Relaxed structures from a DFT study of O2 adsorbed on a free monolayer of h-BN

They can include metastable forms and reference structures, such as a clean host or a free molecule. Learned potentials proposed many of the starting structures, and made any amorphous part.

A slab (B25N25O2, net moment 2 μB), relaxed in r2SCAN+rVV10 with the first atom held:
52
Lattice="12.5026 0 0 -6.2513 10.8276 0 0 0 17" pbc="T T F"
B 0 1.444 5.028
N 1.25 0.722 5.033
N 3.751 0.722 5.037
N 6.251 0.722 5.038
N 8.752 0.722 5.035
N 11.252 0.722 5.031
B 2.501 1.444 5.034
B 5.001 1.444 5.038
B 7.502 1.444 5.036
B 10.002 1.444 5.03
N 0 2.888 5.021
N 2.501 2.888 5.033
N 5.001 2.888 5.037
N 7.502 2.888 5.033
N 10.002 2.888 5.022
B -1.25 3.61 5.015
B 1.25 3.61 5.027
B 3.751 3.61 5.036
B 6.251 3.61 5.035
B 8.752 3.61 5.024
N -1.25 5.053 5.008
N 1.25 5.053 5.028
N 3.751 5.053 5.037
N 6.252 5.053 5.035
N 8.752 5.053 5.02
B -2.5 5.775 5.018
B 0 5.775 5.021
B 2.501 5.775 5.034
B 5.001 5.775 5.037
B 7.502 5.775 5.03
N -2.5 7.219 5.028
N 0 7.219 5.03
N 2.501 7.219 5.036
N 5.001 7.219 5.037
N 7.502 7.219 5.033
B -3.751 7.941 5.033
B -1.25 7.941 5.031
B 1.25 7.941 5.035
B 3.751 7.941 5.037
B 6.251 7.941 5.036
N -3.751 9.384 5.036
N -1.25 9.384 5.036
N 1.25 9.384 5.038
N 3.751 9.384 5.037
N 6.251 9.384 5.036
B -5.001 10.106 5.035
B -2.5 10.106 5.037
B 0 10.106 5.038
B 2.501 10.106 5.037
B 5.001 10.106 5.035
O -1.457 4.022 8.111
O -2.43 4.735 8.105

A slab (B25N25O2, net moment 2 μB), relaxed in r2SCAN+rVV10 with the first atom held:
52
Lattice="12.5026 0 0 -6.2513 10.8276 0 0 0 17" pbc="T T F"
B 0 1.444 5.028
N 1.25 0.722 5.033
N 3.751 0.722 5.034
N 6.251 0.722 5.032
N 8.752 0.722 5.029
N 11.252 0.722 5.029
B 2.5 1.444 5.033
B 5.001 1.444 5.033
B 7.502 1.444 5.029
B 10.002 1.444 5.024
N 0 2.888 5.02
N 2.5 2.888 5.031
N 5.001 2.888 5.032
N 7.502 2.888 5.026
N 10.002 2.888 5.015
B -1.25 3.609 5.013
B 1.25 3.609 5.026
B 3.751 3.609 5.032
B 6.251 3.609 5.029
B 8.752 3.61 5.017
N -1.25 5.053 5.01
N 1.25 5.053 5.025
N 3.751 5.053 5.031
N 6.251 5.053 5.028
N 8.752 5.053 5.014
B -2.501 5.775 5.015
B 0 5.775 5.02
B 2.5 5.775 5.029
B 5.001 5.775 5.031
B 7.502 5.775 5.024
N -2.501 7.219 5.024
N 0 7.219 5.026
N 2.5 7.219 5.03
N 5.001 7.219 5.032
N 7.502 7.219 5.028
B -3.751 7.94 5.029
B -1.25 7.94 5.027
B 1.25 7.94 5.029
B 3.751 7.94 5.032
B 6.251 7.94 5.032
N -3.751 9.384 5.033
N -1.25 9.384 5.031
N 1.25 9.384 5.031
N 3.751 9.384 5.032
N 6.251 9.384 5.034
B -5.001 10.106 5.034
B -2.501 10.106 5.033
B 0 10.106 5.032
B 2.501 10.106 5.031
B 5.001 10.106 5.032
O -1.565 3.824 8.099
O 9.909 4.454 8.094

A slab (B25N25O2, net moment 2 μB), relaxed in r2SCAN+rVV10 with the first atom held:
52
Lattice="12.5026 0 0 -6.2513 10.8276 0 0 0 17" pbc="T T F"
B 0 1.444 5.028
N 1.25 0.722 5.03
N 3.751 0.722 5.032
N 6.251 0.722 5.033
N 8.752 0.722 5.029
N 11.252 0.722 5.027
B 2.501 1.444 5.03
B 5.001 1.444 5.033
B 7.502 1.444 5.03
B 10.002 1.444 5.025
N 0 2.888 5.026
N 2.5 2.888 5.031
N 5.001 2.888 5.033
N 7.502 2.888 5.028
N 10.002 2.888 5.017
B -1.25 3.609 5.019
B 1.25 3.609 5.028
B 3.751 3.609 5.032
B 6.251 3.609 5.03
B 8.752 3.609 5.02
N -1.25 5.053 5.018
N 1.25 5.053 5.029
N 3.751 5.053 5.033
N 6.251 5.053 5.029
N 8.752 5.053 5.016
B -2.501 5.775 5.017
B 0 5.775 5.026
B 2.501 5.775 5.032
B 5.001 5.775 5.032
B 7.502 5.775 5.024
N -2.501 7.219 5.022
N 0 7.219 5.029
N 2.5 7.219 5.033
N 5.001 7.219 5.032
N 7.502 7.219 5.027
B -3.751 7.94 5.026
B -1.25 7.94 5.028
B 1.25 7.94 5.032
B 3.751 7.94 5.033
B 6.251 7.94 5.03
N -3.751 9.384 5.029
N -1.25 9.384 5.031
N 1.25 9.384 5.033
N 3.751 9.384 5.032
N 6.251 9.384 5.03
B -5.001 10.106 5.029
B -2.501 10.106 5.031
B 0 10.106 5.033
B 2.501 10.106 5.032
B 5.001 10.106 5.03
O 9.912 4.203 8.116
O -2.543 5.408 8.104

A slab (B25N25O2, net moment 2 μB), relaxed in r2SCAN+rVV10 with the first atom held:
52
Lattice="12.5026 0 0 -6.2513 10.8276 0 0 0 17" pbc="T T F"
B 0 1.44 5.03
N 1.25 0.718 5.025
N 3.751 0.718 5.012
N 6.251 0.718 5.018
N 8.752 0.718 5.031
N 11.252 0.718 5.032
B 2.501 1.44 5.022
B 5.001 1.44 5.019
B 7.501 1.44 5.027
B 10.002 1.44 5.033
N 0 2.884 5.032
N 2.5 2.884 5.029
N 5.001 2.884 5.028
N 7.501 2.884 5.032
N 10.002 2.884 5.034
B -1.25 3.606 5.033
B 1.25 3.605 5.032
B 3.751 3.605 5.03
B 6.251 3.605 5.032
B 8.752 3.606 5.034
N -1.25 5.049 5.033
N 1.25 5.049 5.034
N 3.751 5.049 5.034
N 6.251 5.049 5.035
N 8.752 5.049 5.034
B -2.501 5.771 5.032
B 0 5.771 5.033
B 2.5 5.771 5.034
B 5.001 5.771 5.035
B 7.501 5.771 5.034
N -2.501 7.215 5.027
N 0 7.215 5.03
N 2.5 7.215 5.034
N 5.001 7.215 5.035
N 7.501 7.215 5.031
B -3.751 7.937 5.025
B -1.25 7.937 5.023
B 1.25 7.936 5.031
B 3.751 7.936 5.034
B 6.251 7.936 5.032
N -3.751 9.38 5.017
N -1.25 9.38 5.014
N 1.25 9.38 5.028
N 3.751 9.38 5.034
N 6.251 9.38 5.03
B -5.001 10.102 5.024
B -2.501 10.102 5.012
B 0 10.102 5.019
B 2.5 10.102 5.031
B 5.001 10.102 5.032
O 5.072 0.039 8.094
O -2.235 10.284 8.092
